Relaxed structures from a DFT study of the Si vacancy at the Si core of the basal 90° Shockley partial in SiC (P63mc)

They can include metastable forms and reference structures, such as a clean host or a free molecule. Learned potentials proposed many of the starting structures, and made any amorphous part.

The defect in the dipole's cell (C448Si447, charge -2), relaxed in r2SCAN:
895
Lattice="19.5527 -20.1928 -1.5565 17.7566 20.1928 1.5522 0 0 12.3107" pbc="T T T"
C 8.891 -5.499 -0.064
C 17.556 -17.968 -0.012
Si 19.347 -17.345 -0.007
C 19.442 -15.451 -0.009
Si 15.924 -14.8 -0.006
Si 21.23 -14.826 -0.01
C 15.965 -12.907 -0.008
C 21.277 -12.923 -0.013
Si 14.199 -12.277 -0.011
Si 19.505 -12.29 -0.012
Si 24.849 -12.31 -0.019
C 14.204 -10.4 -0.013
C 19.519 -10.397 -0.012
C 24.864 -10.401 -0.014
Si 12.428 -9.789 -0.015
Si 17.741 -9.767 -0.012
Si 23.084 -9.753 -0.013
Si 28.432 -9.763 -0.015
C 12.414 -7.912 -0.02
C 17.724 -7.873 -0.012
C 23.081 -7.844 -0.012
C 28.444 -7.84 -0.007
Si 8.884 -7.35 -0.037
Si 14.174 -7.282 -0.014
Si 19.495 -7.239 -0.012
Si 24.865 -7.191 -0.012
Si 30.237 -7.216 -0.009
C 14.135 -5.403 -0.011
C 19.445 -5.349 -0.012
C 24.843 -5.282 -0.011
C 30.268 -5.312 -0.005
Si 10.647 -4.886 -0.02
Si 5.406 -4.81 -0.021
Si 15.882 -4.748 -0.01
Si 21.215 -4.701 -0.016
Si 32.079 -4.696 -0.001
Si 26.637 -4.599 0.019
C 10.656 -3.054 -0.01
C 5.487 -2.923 -0.018
C 15.782 -2.856 -0.004
C 21.103 -2.808 -0.024
C 32.166 -2.795 0.003
Si 13.997 -2.254 0
Si 3.784 -2.237 0.013
Si 19.287 -2.197 -0.015
Si 24.706 -2.101 -0.018
Si 30.375 -2.13 -0.003
C 13.794 -0.366 0.024
C 19.081 -0.312 -0.016
C 35.986 -0.305 -0.003
C 26.608 -2.659 0.063
C 4.048 -0.345 0.074
Si 5.926 0.244 0.124
Si 11.998 0.228 0.07
Si 27.28 0.547 0.435
Si 9.408 0.204 1.202
C 8.071 -3.024 1.362
Si 25.142 0.537 1.392
C 8.968 2.094 1.413
C 20.217 -17.98 1.536
Si 22.025 -17.363 1.538
C 22.11 -15.467 1.531
C 16.799 -15.433 1.532
Si 23.911 -14.852 1.523
Si 18.573 -14.81 1.53
C 13.323 -12.878 1.53
C 18.619 -12.913 1.528
C 23.949 -12.941 1.522
Si 16.851 -12.283 1.528
Si 22.173 -12.296 1.526
C 11.549 -10.404 1.526
C 16.859 -10.397 1.526
C 22.19 -10.395 1.526
C 27.538 -10.414 1.523
Si 9.773 -9.802 1.522
Si 15.083 -9.776 1.526
Si 20.408 -9.761 1.527
Si 25.76 -9.753 1.525
C 9.767 -7.935 1.51
C 15.066 -7.891 1.524
C 20.395 -7.86 1.527
C 25.764 -7.834 1.528
Si 11.532 -7.323 1.525
Si 16.828 -7.256 1.527
Si 22.174 -7.22 1.526
Si 27.55 -7.184 1.533
C 6.256 -5.451 1.516
C 11.512 -5.46 1.528
C 16.78 -5.369 1.528
C 22.13 -5.326 1.525
C 27.559 -5.268 1.544
Si 8.03 -4.874 1.456
Si 13.247 -4.786 1.528
Si 18.537 -4.724 1.527
Si 23.909 -4.664 1.521
Si 29.386 -4.66 1.543
C 2.883 -2.868 1.543
C 13.173 -2.894 1.539
C 18.425 -2.831 1.526
C 23.805 -2.768 1.508
Si 6.37 -2.356 1.527
Si 11.401 -2.311 1.525
Si 16.625 -2.216 1.536
Si 21.972 -2.169 1.513
Si 33.107 -2.176 1.542
C 21.748 -0.287 1.488
C 33.334 -0.283 1.51
Si 19.936 0.33 1.516
Si 35.134 0.333 1.53
C 14.391 2.177 1.546
C 19.742 2.221 1.529
C 24.919 2.388 1.544
Si 5.172 2.796 1.546
Si 10.755 2.756 1.514
Si 16.166 2.819 1.54
Si 21.491 2.863 1.524
C 5.242 4.696 1.536
C 10.688 4.657 1.53
C 16.073 4.71 1.538
C 21.402 4.751 1.535
C 31.912 4.779 1.55
Si 7.051 5.306 1.509
Si 12.472 5.313 1.538
Si 17.846 5.353 1.537
Si 23.154 5.407 1.54
C 7.074 7.226 1.527
C 12.444 7.222 1.54
C 17.8 7.25 1.539
C 23.118 7.29 1.542
C 28.423 7.331 1.544
Si 10.654 7.851 1.538
Si 16.016 7.868 1.541
Si 21.344 7.889 1.54
Si 26.649 7.922 1.545
C 10.658 9.765 1.544
C 16.007 9.763 1.544
C 21.328 9.77 1.54
C 26.644 9.787 1.537
Si 14.229 10.4 1.545
Si 19.558 10.397 1.542
Si 24.868 10.388 1.537
C 19.57 12.289 1.545
C 24.866 12.258 1.534
Si 16.037 12.93 1.549
Si 21.345 12.902 1.542
C 21.387 14.784 1.544
C 29.458 -2.77 1.554
Si 27.671 -2.078 1.619
C 11.16 -0.421 1.591
C 1.333 -0.316 1.554
C 16.409 -0.331 1.551
Si 3.14 0.302 1.57
Si 14.585 0.284 1.579
Si 29.929 0.384 1.575
C 3.342 2.194 1.553
C 30.073 2.288 1.573
Si 31.836 2.888 1.555
Si 26.662 3.008 1.603
C 26.658 4.867 1.576
Si 28.42 5.462 1.551
C 14.251 12.305 1.55
C 16.092 14.824 1.553
Si 17.885 15.451 1.553
C 17.996 17.348 1.559
Si 16.241 17.994 1.558
C 6.742 -0.521 1.76
C 28.187 -0.24 1.829
C 8.276 -0.525 2.472
Si 8.809 -2.356 2.905
Si 8.884 -7.337 3.044
C 8.879 -5.475 3.019
Si 10.62 -4.83 3.048
Si 24.697 -2.109 3.033
C 24.404 -0.231 2.973
Si 22.577 0.361 3.027
Si 7.938 2.718 2.972
C 7.951 4.639 3.026
C 17.566 -17.964 3.074
Si 19.35 -17.342 3.075
C 19.444 -15.448 3.071
Si 15.939 -14.783 3.072
Si 21.23 -14.824 3.068
C 15.974 -12.895 3.069
C 21.277 -12.921 3.065
Si 14.203 -12.277 3.07
Si 19.505 -12.289 3.067
Si 24.851 -12.312 3.059
C 14.206 -10.401 3.067
C 19.519 -10.396 3.067
C 24.865 -10.402 3.063
Si 12.431 -9.793 3.064
Si 17.741 -9.767 3.067
Si 23.084 -9.755 3.065
Si 28.432 -9.761 3.065
C 12.421 -7.922 3.058
C 17.723 -7.873 3.066
C 23.078 -7.846 3.066
C 28.442 -7.835 3.074
Si 14.177 -7.283 3.062
Si 19.494 -7.239 3.066
Si 24.862 -7.194 3.066
Si 30.235 -7.206 3.081
C 14.139 -5.404 3.062
C 19.444 -5.349 3.066
C 24.836 -5.288 3.063
C 30.263 -5.295 3.094
Si 5.407 -4.815 3.065
Si 15.882 -4.745 3.068
Si 21.213 -4.701 3.063
Si 32.084 -4.697 3.084
Si 26.628 -4.612 3.075
C 5.492 -2.937 3.074
C 10.577 -2.934 3.055
C 15.781 -2.851 3.074
C 21.099 -2.809 3.056
C 32.181 -2.805 3.093
C 26.576 -2.688 3.076
Si 3.778 -2.246 3.083
Si 13.99 -2.248 3.083
Si 19.286 -2.196 3.063
Si 30.406 -2.107 3.097
C 13.711 -0.365 3.137
C 3.963 -0.348 3.114
C 19.076 -0.312 3.056
C 35.991 -0.302 3.08
C 30.821 -0.247 3.063
Si 5.758 0.241 3.149
Si 0.488 0.321 3.097
Si 17.272 0.311 3.076
Si 32.555 0.358 3.078
C 6.061 2.131 3.069
C 11.667 2.119 3.085
C 17.082 2.203 3.075
C 22.358 2.249 3.069
C 32.703 2.255 3.086
C 27.524 2.391 3.15
Si 13.461 2.78 3.087
Si 18.841 2.841 3.069
Si 24.077 2.933 3.088
Si 34.47 2.868 3.084
Si 29.271 3.001 3.104
C 13.381 4.678 3.079
C 18.746 4.73 3.073
C 24.028 4.81 3.09
C 29.294 4.859 3.087
Si 9.757 5.277 3.065
Si 15.163 5.332 3.079
Si 20.508 5.373 3.074
Si 31.061 5.436 3.087
Si 25.779 5.459 3.102
C 9.756 7.203 3.076
C 15.124 7.236 3.08
C 20.464 7.265 3.077
C 25.765 7.328 3.087
Si 7.975 7.861 3.07
Si 13.335 7.857 3.081
Si 18.686 7.878 3.078
Si 23.993 7.91 3.081
Si 29.306 7.921 3.083
C 13.333 9.762 3.084
C 18.672 9.766 3.081
C 23.981 9.78 3.077
Si 11.553 10.414 3.085
Si 16.898 10.399 3.083
Si 22.211 10.394 3.079
C 11.571 12.332 3.092
C 16.917 12.297 3.087
C 22.215 12.276 3.08
Si 13.365 12.948 3.09
Si 18.697 12.92 3.085
Si 23.99 12.872 3.073
C 13.412 14.845 3.095
C 18.75 14.81 3.089
Si 20.534 15.43 3.086
Si 15.217 15.467 3.094
C 15.324 17.364 3.099
Si 18.902 17.98 3.099
Si 11.83 0.219 3.185
Si 27.874 0.578 3.482
Si 8.338 0.214 4.294
C 8.057 -3.003 4.496
Si 29.968 0.542 4.532
C 8.794 2.081 4.503
C 20.213 -17.979 4.617
Si 22.02 -17.361 4.616
C 22.109 -15.466 4.607
C 16.797 -15.434 4.611
Si 23.91 -14.851 4.599
Si 18.571 -14.811 4.611
C 13.32 -12.885 4.608
C 18.618 -12.913 4.607
C 23.948 -12.94 4.598
Si 16.85 -12.283 4.609
Si 22.172 -12.296 4.604
C 11.549 -10.405 4.602
C 16.859 -10.397 4.607
C 22.189 -10.396 4.604
C 27.538 -10.414 4.6
Si 9.773 -9.805 4.597
Si 15.083 -9.775 4.606
Si 20.408 -9.761 4.606
Si 25.759 -9.753 4.603
C 9.767 -7.939 4.583
C 15.066 -7.888 4.603
C 20.395 -7.86 4.605
C 25.761 -7.833 4.606
Si 11.531 -7.321 4.588
Si 16.828 -7.255 4.605
Si 22.174 -7.22 4.605
Si 27.546 -7.175 4.613
C 6.256 -5.457 4.598
C 11.511 -5.455 4.581
C 16.78 -5.368 4.606
C 22.131 -5.324 4.603
C 27.537 -5.251 4.623
Si 8.021 -4.865 4.556
Si 13.253 -4.797 4.602
Si 18.538 -4.723 4.606
Si 23.912 -4.663 4.602
Si 29.337 -4.595 4.621
C 2.885 -2.862 4.625
C 13.188 -2.916 4.61
C 18.428 -2.829 4.606
C 23.816 -2.763 4.588
C 29.332 -2.626 4.624
Si 11.42 -2.364 4.625
Si 6.374 -2.297 4.61
Si 16.628 -2.216 4.612
Si 21.97 -2.165 4.594
Si 33.118 -2.173 4.626
C 16.427 -0.33 4.618
C 21.712 -0.287 4.567
C 33.372 -0.283 4.624
Si 14.612 0.286 4.637
Si 19.918 0.329 4.593
Si 35.149 0.335 4.628
Si 25.107 0.396 4.574
C 3.355 2.189 4.639
C 14.407 2.179 4.62
C 19.727 2.221 4.608
C 24.949 2.298 4.616
C 30.139 2.401 4.629
Si 10.686 2.683 4.598
Si 5.191 2.781 4.63
Si 16.175 2.822 4.616
Si 21.472 2.865 4.607
Si 31.882 2.936 4.629
C 10.655 4.616 4.61
C 5.249 4.686 4.617
C 16.078 4.712 4.616
C 21.394 4.754 4.612
C 31.936 4.813 4.624
C 26.652 4.856 4.637
Si 7.058 5.293 4.589
Si 12.455 5.293 4.615
Si 17.849 5.354 4.615
Si 23.143 5.422 4.618
Si 28.418 5.453 4.633
C 7.077 7.219 4.605
C 12.436 7.211 4.618
C 17.802 7.25 4.618
C 23.112 7.3 4.617
C 28.421 7.327 4.622
Si 10.652 7.851 4.615
Si 16.017 7.868 4.619
Si 21.341 7.892 4.617
Si 26.648 7.924 4.622
C 10.657 9.766 4.621
C 16.008 9.763 4.621
C 21.325 9.772 4.618
C 26.643 9.787 4.613
Si 14.23 10.402 4.623
Si 19.556 10.398 4.62
Si 24.868 10.39 4.615
C 14.252 12.307 4.628
C 19.569 12.289 4.623
C 24.867 12.262 4.611
Si 16.038 12.93 4.627
Si 21.344 12.901 4.621
C 16.094 14.823 4.631
C 21.386 14.783 4.623
Si 17.886 15.452 4.63
C 17.999 17.35 4.637
Si 16.244 17.995 4.638
Si 27.37 -2.041 4.684
C 6.591 -0.401 4.69
C 1.342 -0.315 4.651
C 26.836 -0.222 4.742
Si 3.164 0.298 4.672
Si 26.663 2.991 4.668
C 11.031 -0.534 4.835
C 9.486 -0.553 5.511
Si 8.976 -2.385 5.969
Si 15.918 -14.803 6.147
Si 21.229 -14.827 6.148
C 15.964 -12.908 6.145
C 21.277 -12.924 6.144
Si 14.199 -12.279 6.147
Si 19.504 -12.291 6.146
Si 24.849 -12.311 6.136
C 14.204 -10.4 6.143
C 19.519 -10.397 6.145
C 24.864 -10.401 6.141
Si 12.428 -9.79 6.141
Si 17.741 -9.767 6.146
Si 23.082 -9.756 6.143
Si 28.432 -9.761 6.14
C 12.414 -7.913 6.135
C 17.724 -7.873 6.145
C 23.076 -7.848 6.144
C 28.442 -7.837 6.147
Si 8.884 -7.351 6.119
Si 14.174 -7.282 6.142
Si 19.495 -7.239 6.145
Si 24.859 -7.197 6.145
Si 30.234 -7.207 6.141
C 8.891 -5.5 6.092
C 14.136 -5.403 6.145
C 19.445 -5.348 6.144
C 24.829 -5.294 6.148
C 30.261 -5.3 6.139
Si 10.647 -4.886 6.135
Si 5.406 -4.81 6.135
Si 15.883 -4.747 6.146
Si 21.215 -4.7 6.143
C 10.656 -3.054 6.145
C 5.487 -2.922 6.138
C 21.105 -2.805 6.141
C 32.154 -2.785 6.147
Si 19.288 -2.194 6.146
C 24.25 -0.259 6.097
C 30.696 -0.201 6.112
Si 22.521 0.353 6.125
Si 32.489 0.371 6.141
C 11.694 2.12 6.141
C 22.347 2.249 6.138
Si 7.949 2.722 6.091
Si 24.069 2.943 6.142
C 7.954 4.642 6.126
C 24.023 4.818 6.145
Si 9.758 5.28 6.144
Si 7.975 7.862 6.147
C 17.549 -17.969 6.158
Si 19.342 -17.347 6.157
C 19.44 -15.452 6.151
Si 32.073 -4.683 6.15
Si 26.618 -4.615 6.181
C 15.784 -2.855 6.152
C 26.546 -2.711 6.229
Si 13.999 -2.254 6.155
Si 3.784 -2.237 6.169
Si 24.662 -2.111 6.158
Si 30.346 -2.076 6.164
C 13.796 -0.366 6.179
C 4.046 -0.344 6.231
C 19.082 -0.309 6.151
C 35.982 -0.302 6.175
Si 12 0.228 6.225
Si 0.474 0.322 6.182
Si 17.266 0.311 6.163
C 6.092 2.14 6.186
C 17.08 2.203 6.159
C 32.693 2.259 6.166
C 27.501 2.383 6.194
Si 13.474 2.792 6.151
Si 18.841 2.839 6.154
Si 34.461 2.866 6.168
Si 29.249 2.953 6.178
C 13.386 4.685 6.154
C 18.747 4.729 6.155
C 29.286 4.833 6.167
Si 15.166 5.336 6.154
Si 20.51 5.372 6.155
Si 31.051 5.424 6.164
Si 25.779 5.46 6.171
C 9.757 7.206 6.152
C 15.126 7.237 6.157
C 20.465 7.264 6.157
C 25.763 7.332 6.157
Si 13.336 7.857 6.156
Si 18.687 7.877 6.158
Si 23.993 7.911 6.157
Si 29.306 7.92 6.162
C 13.334 9.76 6.159
C 18.672 9.766 6.159
C 23.98 9.78 6.154
Si 11.555 10.411 6.16
Si 16.899 10.399 6.161
Si 22.21 10.394 6.157
C 11.575 12.324 6.166
C 16.917 12.297 6.165
C 22.215 12.276 6.158
Si 13.367 12.948 6.169
Si 18.697 12.92 6.164
Si 23.99 12.869 6.152
C 13.416 14.844 6.175
C 18.75 14.811 6.168
Si 20.534 15.433 6.166
Si 15.219 15.467 6.172
C 15.331 17.361 6.177
Si 18.903 17.981 6.181
Si 5.925 0.244 6.28
Si 27.183 0.552 6.45
Si 9.409 0.204 7.357
C 8.072 -3.025 7.517
C 28.215 -0.378 7.504
Si 25.15 0.565 7.537
Si 8.03 -4.875 7.612
C 8.968 2.094 7.568
C 20.213 -17.983 7.695
Si 22.023 -17.365 7.696
C 22.109 -15.468 7.688
C 16.781 -15.443 7.688
Si 23.91 -14.853 7.679
Si 18.56 -14.817 7.687
C 13.323 -12.886 7.685
C 18.613 -12.918 7.685
C 23.948 -12.942 7.678
Si 16.844 -12.291 7.685
Si 22.172 -12.297 7.682
C 11.549 -10.407 7.681
C 16.857 -10.402 7.684
C 22.189 -10.397 7.683
C 27.538 -10.415 7.678
Si 9.773 -9.806 7.677
Si 15.082 -9.778 7.683
Si 20.408 -9.762 7.684
Si 25.76 -9.754 7.68
C 9.766 -7.938 7.665
C 15.066 -7.892 7.68
C 20.395 -7.861 7.684
C 25.762 -7.837 7.683
Si 11.532 -7.324 7.68
Si 16.828 -7.256 7.683
Si 22.173 -7.221 7.683
Si 27.549 -7.184 7.691
C 6.256 -5.452 7.671
C 11.512 -5.461 7.683
C 16.78 -5.37 7.685
C 22.129 -5.328 7.683
C 27.557 -5.274 7.702
Si 13.247 -4.786 7.683
Si 18.537 -4.724 7.684
Si 23.909 -4.666 7.688
Si 29.388 -4.669 7.7
C 2.882 -2.868 7.7
C 13.174 -2.895 7.694
C 18.426 -2.83 7.685
C 23.803 -2.772 7.695
C 29.464 -2.806 7.711
Si 6.371 -2.356 7.682
Si 11.401 -2.311 7.68
Si 16.625 -2.216 7.693
Si 21.972 -2.168 7.687
Si 33.088 -2.174 7.695
Si 27.683 -2.058 7.707
C 11.161 -0.421 7.746
C 1.332 -0.317 7.716
C 16.409 -0.33 7.71
C 21.737 -0.286 7.693
C 33.291 -0.28 7.711
Si 3.139 0.302 7.728
Si 14.586 0.284 7.735
Si 19.932 0.33 7.697
Si 35.108 0.333 7.711
Si 29.808 0.385 7.674
C 3.342 2.193 7.711
C 14.391 2.177 7.703
C 19.741 2.222 7.693
C 30.055 2.283 7.703
C 24.902 2.407 7.68
Si 5.172 2.796 7.702
Si 10.755 2.756 7.669
Si 16.167 2.819 7.698
Si 21.491 2.864 7.689
Si 31.81 2.882 7.701
C 5.242 4.695 7.693
C 10.688 4.657 7.686
C 16.073 4.71 7.695
C 21.403 4.752 7.695
C 31.908 4.776 7.7
C 26.648 4.878 7.698
Si 7.051 5.306 7.665
Si 12.472 5.313 7.693
Si 17.846 5.353 7.694
Si 23.157 5.408 7.7
Si 28.415 5.451 7.709
C 7.074 7.226 7.682
C 12.444 7.222 7.695
C 17.8 7.25 7.696
C 23.12 7.291 7.698
C 28.425 7.328 7.698
Si 10.654 7.851 7.693
Si 16.016 7.868 7.697
Si 21.346 7.889 7.696
Si 26.65 7.915 7.699
C 10.657 9.766 7.698
C 16.007 9.763 7.7
C 21.328 9.77 7.696
C 26.644 9.783 7.691
Si 14.229 10.401 7.701
Si 19.558 10.397 7.698
Si 24.868 10.386 7.693
C 14.251 12.305 7.706
C 19.57 12.289 7.701
C 24.866 12.257 7.689
Si 16.037 12.931 7.705
Si 21.345 12.902 7.698
C 16.092 14.824 7.711
C 21.387 14.784 7.7
Si 17.884 15.452 7.709
C 17.996 17.348 7.717
Si 16.24 17.995 7.718
Si 26.67 2.995 7.76
C 6.742 -0.521 7.915
C 8.277 -0.525 8.627
Si 8.809 -2.356 9.06
Si 7.938 2.718 9.127
C 17.542 -17.971 9.227
Si 19.337 -17.347 9.229
C 19.436 -15.453 9.225
Si 15.911 -14.809 9.226
Si 21.225 -14.826 9.224
C 15.962 -12.913 9.225
C 21.274 -12.923 9.221
Si 14.198 -12.283 9.223
Si 19.501 -12.292 9.223
Si 24.851 -12.313 9.214
C 14.205 -10.405 9.222
C 19.518 -10.398 9.222
C 24.866 -10.403 9.219
Si 12.431 -9.795 9.218
Si 17.739 -9.769 9.222
Si 23.085 -9.754 9.22
Si 28.432 -9.763 9.22
C 12.42 -7.923 9.214
C 17.723 -7.875 9.222
C 23.081 -7.844 9.221
C 28.442 -7.841 9.229
Si 8.884 -7.338 9.199
Si 14.176 -7.284 9.217
Si 19.494 -7.24 9.222
Si 24.867 -7.192 9.222
Si 30.237 -7.22 9.234
C 8.88 -5.476 9.174
C 14.138 -5.405 9.218
C 19.443 -5.351 9.223
C 24.847 -5.285 9.222
C 30.268 -5.324 9.247
Si 5.407 -4.816 9.221
Si 10.62 -4.83 9.203
Si 15.881 -4.746 9.223
Si 21.212 -4.703 9.221
Si 32.075 -4.696 9.235
Si 26.645 -4.594 9.238
C 5.493 -2.937 9.229
C 10.577 -2.934 9.21
C 15.779 -2.852 9.229
C 21.098 -2.813 9.22
C 32.162 -2.797 9.243
C 26.623 -2.661 9.249
Si 3.779 -2.247 9.238
Si 13.989 -2.248 9.238
Si 19.285 -2.198 9.224
Si 24.752 -2.104 9.199
Si 30.365 -2.132 9.242
C 19.073 -0.314 9.225
C 35.978 -0.304 9.245
C 24.539 -0.219 9.155
Si 17.271 0.311 9.238
Si 22.641 0.369 9.207
C 6.062 2.13 9.224
C 11.667 2.119 9.24
C 17.084 2.204 9.234
C 32.646 2.242 9.247
C 22.38 2.252 9.23
C 27.474 2.428 9.243
Si 13.461 2.78 9.243
Si 18.844 2.842 9.23
Si 24.103 2.939 9.239
Si 29.171 2.935 9.226
Si 34.431 2.856 9.244
C 7.951 4.639 9.181
C 13.38 4.678 9.234
C 18.748 4.73 9.232
C 24.038 4.814 9.249
C 29.294 4.835 9.239
Si 9.757 5.277 9.22
Si 15.163 5.333 9.235
Si 20.511 5.373 9.232
Si 31.042 5.419 9.238
C 9.756 7.203 9.23
C 15.124 7.236 9.236
C 20.465 7.265 9.234
C 25.77 7.321 9.243
Si 7.975 7.861 9.225
Si 13.335 7.857 9.237
Si 18.687 7.878 9.234
Si 23.999 7.906 9.237
Si 29.308 7.915 9.237
C 13.333 9.761 9.239
C 18.672 9.766 9.236
C 23.983 9.777 9.233
Si 11.553 10.414 9.237
Si 16.899 10.399 9.239
Si 22.212 10.393 9.234
C 11.57 12.331 9.241
C 16.917 12.297 9.243
C 22.216 12.275 9.235
Si 18.697 12.92 9.241
Si 23.99 12.871 9.228
Si 13.363 12.951 9.243
C 13.407 14.849 9.247
C 18.75 14.81 9.245
Si 20.534 15.43 9.242
Si 15.211 15.47 9.248
C 13.71 -0.366 9.292
C 3.966 -0.349 9.269
C 30.582 -0.244 9.263
Si 5.76 0.24 9.304
Si 11.829 0.219 9.341
Si 0.48 0.319 9.257
Si 32.411 0.356 9.255
Si 25.798 5.445 9.254
C 15.313 17.368 9.253
Si 18.901 17.98 9.256
Si 8.339 0.213 10.449
C 9.767 -7.939 10.738
Si 11.531 -7.321 10.743
C 11.511 -5.455 10.736
Si 8.021 -4.866 10.711
C 8.057 -3.004 10.651
C 23.838 -2.759 10.742
Si 21.986 -2.17 10.748
C 21.747 -0.29 10.722
Si 19.937 0.329 10.749
Si 29.596 0.445 10.746
Si 25.398 0.467 10.681
C 8.794 2.081 10.658
Si 7.058 5.292 10.744
C 20.212 -17.98 10.765
Si 22.02 -17.361 10.768
C 22.108 -15.466 10.76
C 16.783 -15.443 10.765
Si 23.909 -14.851 10.753
Si 18.563 -14.816 10.764
C 13.319 -12.891 10.764
C 18.614 -12.917 10.762
C 23.948 -12.941 10.753
Si 16.845 -12.29 10.762
Si 22.172 -12.296 10.758
C 11.55 -10.406 10.758
C 16.857 -10.401 10.761
C 22.19 -10.395 10.759
C 27.538 -10.416 10.756
Si 9.774 -9.806 10.752
Si 15.082 -9.777 10.759
Si 20.409 -9.761 10.76
Si 25.76 -9.754 10.758
C 15.065 -7.89 10.758
C 20.397 -7.86 10.76
C 25.763 -7.834 10.761
Si 16.828 -7.256 10.76
Si 22.177 -7.218 10.759
Si 27.547 -7.179 10.768
C 6.257 -5.458 10.752
C 16.778 -5.37 10.761
C 22.137 -5.323 10.759
C 27.547 -5.258 10.782
Si 13.253 -4.797 10.757
Si 18.536 -4.725 10.761
Si 23.921 -4.657 10.754
Si 29.357 -4.636 10.775
C 2.885 -2.863 10.779
C 13.187 -2.916 10.766
C 18.423 -2.833 10.762
C 29.386 -2.715 10.785
Si 11.42 -2.364 10.78
Si 6.375 -2.298 10.765
Si 16.625 -2.217 10.768
Si 33.103 -2.178 10.773
Si 27.533 -2.026 10.824
C 6.592 -0.402 10.845
C 1.347 -0.317 10.802
C 16.42 -0.331 10.774
C 33.304 -0.287 10.771
Si 3.167 0.297 10.826
Si 14.609 0.286 10.792
Si 35.111 0.331 10.777
C 3.356 2.188 10.793
C 14.406 2.179 10.776
C 19.741 2.221 10.765
C 24.99 2.315 10.772
C 30.002 2.298 10.786
Si 10.686 2.683 10.753
Si 5.192 2.781 10.785
Si 16.174 2.823 10.772
Si 21.491 2.865 10.762
Si 31.783 2.876 10.778
Si 26.717 2.964 10.766
C 10.655 4.616 10.765
C 5.249 4.685 10.772
C 16.077 4.712 10.771
C 21.402 4.754 10.77
C 31.896 4.77 10.78
C 26.664 4.853 10.81
Si 12.455 5.293 10.77
Si 17.848 5.355 10.77
Si 23.154 5.419 10.775
Si 28.424 5.441 10.778
C 7.077 7.218 10.76
C 12.436 7.211 10.773
C 17.801 7.251 10.773
C 23.116 7.298 10.776
C 28.427 7.321 10.779
Si 10.652 7.851 10.77
Si 16.017 7.869 10.774
Si 21.344 7.892 10.773
Si 26.653 7.914 10.779
C 10.658 9.765 10.775
C 16.007 9.763 10.776
C 21.327 9.771 10.773
C 26.644 9.781 10.77
Si 14.229 10.403 10.777
Si 19.558 10.398 10.776
Si 24.87 10.387 10.77
C 14.25 12.308 10.781
C 19.57 12.289 10.779
C 24.867 12.261 10.766
Si 16.037 12.932 10.781
Si 21.345 12.9 10.776
C 16.09 14.826 10.785
C 21.386 14.782 10.778
Si 17.884 15.453 10.785
C 17.994 17.351 10.793
Si 16.236 17.994 10.793
C 11.03 -0.534 10.99
C 27.546 -0.166 11.049
C 9.486 -0.553 11.667
Si 8.976 -2.385 12.125
C 24.391 -0.238 12.181
Si 22.596 0.357 12.241
Si 7.949 2.722 12.246
C 30.582 -0.239 12.266
Si 0.476 0.321 12.326
Si 17.265 0.31 12.313
Si 32.431 0.357 12.289
C 6.093 2.14 12.34
C 11.693 2.12 12.296
C 17.081 2.203 12.312
C 22.377 2.249 12.292
C 32.652 2.244 12.313
Si 13.473 2.792 12.306
Si 18.843 2.839 12.305
Si 24.101 2.937 12.293
Si 29.233 2.948 12.348
Si 34.438 2.857 12.315
C 7.955 4.642 12.281
C 13.385 4.685 12.309
C 18.747 4.729 12.308
C 24.035 4.811 12.308
C 29.285 4.826 12.331
Si 9.758 5.28 12.3
Si 15.166 5.336 12.309
Si 20.51 5.372 12.308
Si 31.046 5.417 12.32
Si 25.791 5.45 12.328
C 9.757 7.206 12.308
C 15.126 7.237 12.312
C 20.465 7.264 12.311
C 25.768 7.324 12.322
Si 7.975 7.861 12.302
Si 13.336 7.856 12.311
Si 18.687 7.878 12.312
Si 23.996 7.908 12.315
Si 29.307 7.919 12.314
C 13.335 9.759 12.315
C 18.672 9.766 12.314
C 23.983 9.778 12.31
Si 11.556 10.408 12.317
Si 16.898 10.399 12.316
Si 22.212 10.393 12.312
C 11.576 12.318 12.324
C 16.917 12.298 12.32
C 22.216 12.275 12.313
Si 13.366 12.947 12.323
Si 18.697 12.92 12.318
Si 23.991 12.868 12.307
C 13.414 14.844 12.328
C 18.75 14.811 12.322
Si 20.534 15.432 12.32
Si 15.215 15.468 12.326
C 15.321 17.365 12.332
Si 18.903 17.98 12.334
C 27.496 2.384 12.405
